Relaxed structures: P-3m1 Sb2Te(0001) on C2/m As2Te3(001)

7 cells of Sb2Te(0001) on 4 of As2Te3(001), with [1-100] along [1-10]; the film is strained by +3.8% and +0.6% in the plane and −3.1% along its normal. The learned potential PET-MAD placed the film on the substrate, for up to three pairs of terminations. DFT then relaxed up to 6 Å on each side of the interface, with the rest of the substrate held and the rest of the film rigid, and the same atoms of each slab alone.

The interface (48 As, 42 Sb and 93 Te atoms), relaxed in r2SCAN+rVV10:
183
Lattice="2.0108 7.3267 0 -14.0758 7.3267 0 0 0 60.48" pbc="T T F"
As -10.04 6.978 7.462
As -6.018 6.978 7.462
As -1.996 6.978 7.462
As -12.05 14.304 7.462
Te -4.019 2.103 8.309
Te 0.003 2.103 8.309
Te -10.051 9.429 8.309
Te -6.029 9.429 8.309
Te -8.029 5.908 8.899
Te -4.008 5.908 8.899
Te 0.014 5.908 8.899
Te -10.04 13.234 8.899
As -2.014 1.299 10.278
As -12.068 8.626 10.278
As -8.047 8.626 10.278
As -4.025 8.626 10.278
Te -6.032 3.805 11.374
Te -2.01 3.805 11.374
Te -12.064 11.132 11.374
Te -8.043 11.132 11.374
Te -0.002 0.297 12.03
Te -10.056 7.623 12.03
Te -6.034 7.623 12.03
Te -2.012 7.623 12.03
As -4.022 2.824 13.127
As 0 2.824 13.127
As -10.054 10.151 13.127
As -6.032 10.151 13.127
Te -8.043 5.442 14.586
Te -4.022 5.442 14.586
Te 0 5.442 14.586
Te -10.054 12.769 14.586
Te -2.011 1.92 15.058
Te -12.065 9.246 15.058
Te -8.043 9.246 15.058
Te -4.022 9.246 15.058
As -6.032 4.353 16.084
As -2.011 4.353 16.084
As -12.065 11.68 16.084
As -8.043 11.68 16.084
As 0 0.545 17.338
As -10.054 7.871 17.338
As -6.032 7.871 17.338
As -2.011 7.871 17.338
Te -4.022 2.978 18.364
Te 0 2.978 18.364
Te -10.054 10.305 18.364
Te -6.033 10.305 18.364
Te -12.065 6.782 18.836
Te -8.043 6.782 18.836
Te -4.022 6.782 18.836
Te 0 6.782 18.836
As -2.011 2.074 20.296
As -12.065 9.4 20.296
As -8.043 9.4 20.296
As -4.022 9.4 20.296
Te -6.032 4.606 21.381
Te -2.011 4.606 21.381
Te -12.065 11.932 21.381
Te -8.043 11.932 21.381
Te 0 1.101 22.031
Te -10.054 8.428 22.031
Te -6.032 8.428 22.031
Te -2.011 8.428 22.031
As -4.022 3.634 23.116
As 0 3.634 23.116
As -10.054 10.96 23.116
As -6.032 10.96 23.116
Te -8.043 6.252 24.576
Te -4.022 6.252 24.576
Te 0 6.252 24.576
Te -10.054 13.579 24.576
Te -2.011 2.729 25.048
Te -12.065 10.056 25.048
Te -8.043 10.056 25.048
Te -4.022 10.056 25.048
As -6.032 5.162 26.074
As -2.011 5.162 26.074
As -12.065 12.489 26.074
As -8.043 12.489 26.074
As 0 1.355 27.328
As -10.054 8.681 27.328
As -6.032 8.681 27.328
As -2.011 8.681 27.328
Te -4.022 3.788 28.354
Te 0 3.788 28.354
Te -10.054 11.114 28.354
Te -6.032 11.114 28.354
Te -12.065 7.592 28.826
Te -8.043 7.592 28.826
Te -4.022 7.591 28.826
Te 0 7.591 28.826
As -2.011 2.883 30.285
As -12.065 10.21 30.285
As -8.043 10.21 30.285
As -4.022 10.21 30.285
Te -10.062 5.368 31.424
Te -6.042 5.393 31.386
Te -1.978 5.418 31.372
Te -12.039 12.727 31.417
Te -10.082 9.18 31.967
Te -6.026 9.16 31.958
Te 0.006 1.936 32.053
Te -1.986 9.266 32.058
As -8.061 4.331 33.114
As -4.008 4.457 33.127
As 0.013 4.424 33.151
As -10.07 11.631 33.153
Te -8.194 7.029 34.26
Te -4.038 7.236 34.351
Te -12.033 6.984 34.556
Te 0.103 7.168 34.58
Te -8.01 10.694 34.999
Te -5.943 3.689 35.142
Te -12.088 10.809 35.101
Te -1.994 3.703 35.169
As -6.047 6.233 35.797
As -9.995 5.853 35.878
As -2.018 6.198 35.961
As -12.053 13.259 36.04
Sb -3.349 2.219 38.236
Sb -0.159 5.367 38.343
Sb -8.778 7.562 38.345
Sb -13.102 8.542 38.252
Sb -5.654 10.626 38.274
Sb -9.919 11.711 38.302
Sb -4.436 6.381 38.398
Sb -2.619 4.602 39.819
Sb -6.981 5.743 39.799
Sb -11.275 6.841 39.792
Sb 0.519 7.856 39.765
Sb -3.789 8.915 39.782
Sb -8.086 9.992 39.836
Sb -12.37 10.953 39.782
Sb -1.938 7.161 42.05
Sb -6.253 8.208 42.05
Sb -0.783 2.973 42.053
Sb -5.102 4.017 42.051
Sb -9.411 5.071 42.056
Sb -10.555 9.262 42.051
Sb -11.704 13.447 42.052
Sb -3.26 2.29 43.539
Sb -0.1 5.43 43.539
Sb -4.409 6.477 43.539
Sb -8.718 7.524 43.539
Sb -13.027 8.57 43.539
Sb -5.558 10.664 43.539
Sb -9.867 11.71 43.539
Te -2.615 4.729 45.979
Te -6.924 5.776 45.979
Te -11.233 6.823 45.979
Te 0.545 7.869 45.979
Te -3.764 8.916 45.979
Te -8.073 9.963 45.979
Te -12.382 11.009 45.979
Sb -0.789 2.984 47.621
Sb -5.097 4.03 47.621
Sb -9.406 5.077 47.621
Sb -1.938 7.17 47.621
Sb -6.247 8.217 47.621
Sb -10.555 9.264 47.621
Sb -11.704 13.45 47.621
Te -3.23 2.291 49.495
Te -0.07 5.431 49.495
Te -4.379 6.477 49.495
Te -8.688 7.524 49.495
Te -12.997 8.571 49.495
Te -5.528 10.664 49.495
Te -9.837 11.711 49.495
Sb -2.526 4.734 51.418
Sb -6.835 5.781 51.418
Sb -11.144 6.828 51.418
Sb 0.634 7.874 51.418
Sb -3.675 8.921 51.418
Sb -7.984 9.968 51.418
Sb -12.293 11.014 51.418
Te -0.685 2.995 53.051
Te -4.994 4.042 53.051
Te -9.303 5.088 53.051
Te -1.834 7.182 53.051
Te -6.143 8.228 53.051
Te -10.452 9.275 53.051
Te -11.601 13.462 53.051

The strained slab of P-3m1 Sb2Te(0001) alone (42 Sb and 21 Te atoms), relaxed in r2SCAN+rVV10:
63
Lattice="2.0108 7.3267 0 -14.0758 7.3267 0 0 0 28" pbc="T T F"
Sb -3.342 2.247 6.607
Sb -0.182 5.386 6.609
Sb -4.49 6.434 6.607
Sb -8.797 7.478 6.607
Sb -13.108 8.526 6.61
Sb -5.639 10.619 6.606
Sb -9.946 11.666 6.612
Sb -2.656 4.697 8.099
Sb -6.963 5.742 8.099
Sb -11.27 6.791 8.099
Sb 0.504 7.837 8.099
Sb -3.804 8.883 8.099
Sb -8.111 9.928 8.099
Sb -12.421 10.977 8.099
Sb -0.8 2.955 10.37
Sb -5.109 4.001 10.37
Sb -9.418 5.048 10.37
Sb -1.949 7.141 10.37
Sb -6.258 8.187 10.37
Sb -10.567 9.235 10.37
Sb -11.716 13.421 10.37
Sb -3.271 2.267 11.851
Sb -0.111 5.407 11.851
Sb -4.42 6.454 11.851
Sb -8.729 7.5 11.851
Sb -13.038 8.547 11.851
Sb -5.569 10.64 11.851
Sb -9.878 11.687 11.851
Te -2.626 4.706 14.291
Te -6.934 5.753 14.291
Te -11.243 6.799 14.291
Te 0.534 7.846 14.291
Te -3.775 8.893 14.291
Te -8.084 9.939 14.291
Te -12.392 10.986 14.291
Sb -0.799 2.96 15.933
Sb -5.108 4.007 15.933
Sb -9.417 5.054 15.933
Sb -1.948 7.147 15.933
Sb -6.257 8.194 15.933
Sb -10.566 9.24 15.933
Sb -11.715 13.427 15.933
Te -3.241 2.268 17.807
Te -0.081 5.407 17.807
Te -4.39 6.454 17.807
Te -8.699 7.501 17.807
Te -13.008 8.547 17.807
Te -5.539 10.641 17.807
Te -9.848 11.688 17.807
Sb -2.537 4.711 19.73
Sb -6.846 5.758 19.73
Sb -11.155 6.804 19.73
Sb 0.623 7.851 19.73
Sb -3.686 8.898 19.73
Sb -7.995 9.944 19.73
Sb -12.303 10.991 19.73
Te -0.695 2.972 21.362
Te -5.004 4.019 21.362
Te -9.313 5.065 21.362
Te -1.845 7.159 21.362
Te -6.153 8.205 21.362
Te -10.462 9.252 21.362
Te -11.611 13.439 21.362

The interface (48 As, 42 Sb and 93 Te atoms), relaxed in r2SCAN+rVV10:
183
Lattice="2.0108 7.3267 0 -14.0758 7.3267 0 0 0 60.48" pbc="T T F"
As -10.04 6.978 7.32
As -6.018 6.978 7.32
As -1.996 6.978 7.32
As -12.05 14.304 7.32
Te -4.019 2.103 8.167
Te 0.003 2.103 8.167
Te -10.051 9.429 8.167
Te -6.029 9.429 8.167
Te -8.029 5.908 8.757
Te -4.008 5.908 8.757
Te 0.014 5.908 8.757
Te -10.04 13.234 8.757
As -2.014 1.299 10.136
As -12.068 8.626 10.136
As -8.047 8.626 10.136
As -4.025 8.626 10.136
Te -6.032 3.805 11.233
Te -2.01 3.805 11.233
Te -12.064 11.132 11.233
Te -8.043 11.132 11.233
Te -0.002 0.297 11.889
Te -10.056 7.623 11.889
Te -6.034 7.623 11.889
Te -2.012 7.623 11.889
As -4.022 2.824 12.985
As 0 2.824 12.985
As -10.054 10.151 12.985
As -6.032 10.151 12.985
Te -8.043 5.442 14.445
Te -4.022 5.442 14.445
Te 0 5.442 14.445
Te -10.054 12.769 14.445
Te -2.011 1.92 14.917
Te -12.065 9.246 14.917
Te -8.043 9.246 14.917
Te -4.022 9.246 14.917
As -6.032 4.353 15.943
As -2.011 4.353 15.943
As -12.065 11.68 15.943
As -8.043 11.68 15.943
As 0 0.545 17.197
As -10.054 7.871 17.197
As -6.032 7.871 17.197
As -2.011 7.871 17.197
Te -4.022 2.978 18.223
Te 0 2.978 18.223
Te -10.054 10.305 18.223
Te -6.033 10.305 18.223
Te -12.065 6.782 18.695
Te -8.043 6.782 18.695
Te -4.022 6.782 18.695
Te 0 6.782 18.695
As -2.011 2.074 20.154
As -12.065 9.4 20.154
As -8.043 9.4 20.154
As -4.022 9.4 20.154
Te -6.032 4.606 21.24
Te -2.011 4.606 21.24
Te -12.065 11.932 21.24
Te -8.043 11.932 21.24
Te 0 1.101 21.89
Te -10.054 8.428 21.89
Te -6.032 8.428 21.89
Te -2.011 8.428 21.89
As -4.022 3.634 22.975
As 0 3.634 22.975
As -10.054 10.96 22.975
As -6.032 10.96 22.975
Te -8.043 6.252 24.435
Te -4.022 6.252 24.435
Te 0 6.252 24.435
Te -10.054 13.579 24.435
Te -2.011 2.729 24.906
Te -12.065 10.056 24.906
Te -8.043 10.056 24.906
Te -4.022 10.056 24.906
As -6.032 5.162 25.933
As -2.011 5.162 25.933
As -12.065 12.489 25.933
As -8.043 12.489 25.933
As 0 1.355 27.187
As -10.054 8.681 27.187
As -6.032 8.681 27.187
As -2.011 8.681 27.187
Te -4.022 3.788 28.213
Te 0 3.788 28.213
Te -10.054 11.114 28.213
Te -6.032 11.114 28.213
Te -12.065 7.592 28.684
Te -8.043 7.592 28.684
Te -4.022 7.591 28.684
Te 0 7.591 28.684
As -2.011 2.883 30.144
As -12.065 10.21 30.144
As -8.043 10.21 30.144
As -4.022 10.21 30.144
Te -10.062 5.38 31.276
Te -6.034 5.393 31.255
Te -1.991 5.409 31.254
Te -12.05 12.723 31.277
Te -10.067 9.198 31.846
Te -6.03 9.184 31.838
Te 0.003 1.919 31.896
Te -1.996 9.238 31.893
As -8.063 4.34 32.98
As -4.025 4.41 32.998
As -0.003 4.403 33.019
As -10.075 11.664 33.008
Te -8.13 7.056 34.181
Te -12.061 7.041 34.323
Te -4.057 7.151 34.267
Te 0.052 7.133 34.389
Te -8.013 10.806 34.914
Te -5.983 3.611 34.956
Te -1.996 3.651 35.004
Te -12.067 10.862 34.979
As -10.031 5.964 35.739
As -6.08 6.116 35.706
As -2.028 6.135 35.813
As -12.035 13.329 35.847
Te -3.22 2.225 38.38
Te -0.04 5.351 38.417
Te -8.604 7.549 38.442
Te -12.951 8.544 38.373
Te -5.523 10.621 38.406
Te -9.812 11.684 38.399
Te -4.309 6.395 38.469
Sb -11.141 6.803 40.042
Sb 0.67 7.847 40.026
Sb -12.229 10.955 40.05
Sb -2.488 4.668 40.069
Sb -6.829 5.747 40.071
Sb -3.602 8.905 40.066
Sb -7.905 9.946 40.074
Te -0.641 2.933 41.985
Te -4.963 3.998 41.976
Te -9.265 5.083 41.997
Te -1.794 7.141 41.968
Te -6.121 8.199 41.988
Te -10.435 9.242 41.998
Te -11.556 13.431 41.968
Sb -3.085 2.277 43.908
Sb 0.075 5.417 43.908
Sb -4.234 6.464 43.908
Sb -8.543 7.511 43.908
Sb -12.852 8.557 43.908
Sb -5.383 10.651 43.908
Sb -9.692 11.697 43.908
Te -2.408 4.72 45.55
Te -6.717 5.766 45.55
Te -11.026 6.813 45.55
Te 0.752 7.86 45.55
Te -3.557 8.906 45.55
Te -7.866 9.953 45.55
Te -12.175 11 45.55
Sb -0.614 2.973 47.991
Sb -4.923 4.02 47.991
Sb -9.231 5.066 47.991
Sb -1.763 7.16 47.991
Sb -6.072 8.206 47.991
Sb -10.38 9.253 47.991
Sb -11.53 13.44 47.991
Sb -3.083 2.276 49.453
Sb 0.077 5.416 49.453
Sb -4.232 6.463 49.453
Sb -8.541 7.509 49.453
Sb -12.85 8.556 49.453
Sb -5.381 10.649 49.453
Sb -9.69 11.696 49.453
Sb -2.387 4.719 51.729
Sb -6.696 5.765 51.729
Sb -11.005 6.812 51.729
Sb 0.773 7.859 51.729
Sb -3.536 8.905 51.729
Sb -7.845 9.952 51.729
Sb -12.154 10.999 51.729
Sb -0.546 2.979 53.202
Sb -4.855 4.026 53.202
Sb -9.164 5.073 53.202
Sb -1.695 7.166 53.202
Sb -6.004 8.213 53.202
Sb -10.313 9.259 53.202
Sb -11.462 13.446 53.202

The strained slab of P-3m1 Sb2Te(0001) alone (42 Sb and 21 Te atoms), relaxed in r2SCAN+rVV10:
63
Lattice="2.0108 7.3267 0 -14.0758 7.3267 0 0 0 28" pbc="T T F"
Te -3.191 2.243 6.601
Te -0.031 5.382 6.602
Te -4.34 6.43 6.601
Te -8.649 7.475 6.601
Te -12.958 8.522 6.601
Te -5.489 10.616 6.601
Te -9.798 11.662 6.6
Sb -2.502 4.692 8.23
Sb -6.811 5.738 8.229
Sb -11.12 6.783 8.229
Sb 0.659 7.831 8.229
Sb -3.651 8.878 8.229
Sb -7.96 9.924 8.229
Sb -12.268 10.971 8.23
Te -0.647 2.951 10.155
Te -4.957 3.998 10.156
Te -9.266 5.044 10.155
Te -1.797 7.138 10.156
Te -6.106 8.184 10.155
Te -10.414 9.231 10.155
Te -11.563 13.417 10.156
Sb -3.086 2.264 12.068
Sb 0.074 5.404 12.068
Sb -4.235 6.45 12.068
Sb -8.544 7.497 12.068
Sb -12.853 8.544 12.068
Sb -5.384 10.637 12.068
Sb -9.693 11.684 12.068
Te -2.409 4.706 13.709
Te -6.718 5.753 13.709
Te -11.027 6.799 13.709
Te 0.751 7.846 13.709
Te -3.558 8.893 13.709
Te -7.867 9.939 13.709
Te -12.176 10.986 13.709
Sb -0.615 2.959 16.151
Sb -4.924 4.006 16.151
Sb -9.233 5.053 16.151
Sb -1.764 7.146 16.151
Sb -6.073 8.193 16.151
Sb -10.382 9.239 16.151
Sb -11.531 13.426 16.151
Sb -3.084 2.262 17.613
Sb 0.076 5.402 17.613
Sb -4.233 6.449 17.613
Sb -8.542 7.496 17.613
Sb -12.851 8.542 17.613
Sb -5.382 10.636 17.613
Sb -9.691 11.682 17.613
Sb -2.388 4.705 19.888
Sb -6.697 5.752 19.888
Sb -11.006 6.798 19.888
Sb 0.771 7.845 19.888
Sb -3.537 8.892 19.888
Sb -7.846 9.938 19.888
Sb -12.155 10.985 19.888
Sb -0.547 2.966 21.362
Sb -4.856 4.013 21.362
Sb -9.165 5.059 21.362
Sb -1.696 7.152 21.362
Sb -6.005 8.199 21.362
Sb -10.314 9.246 21.362
Sb -11.463 13.432 21.362
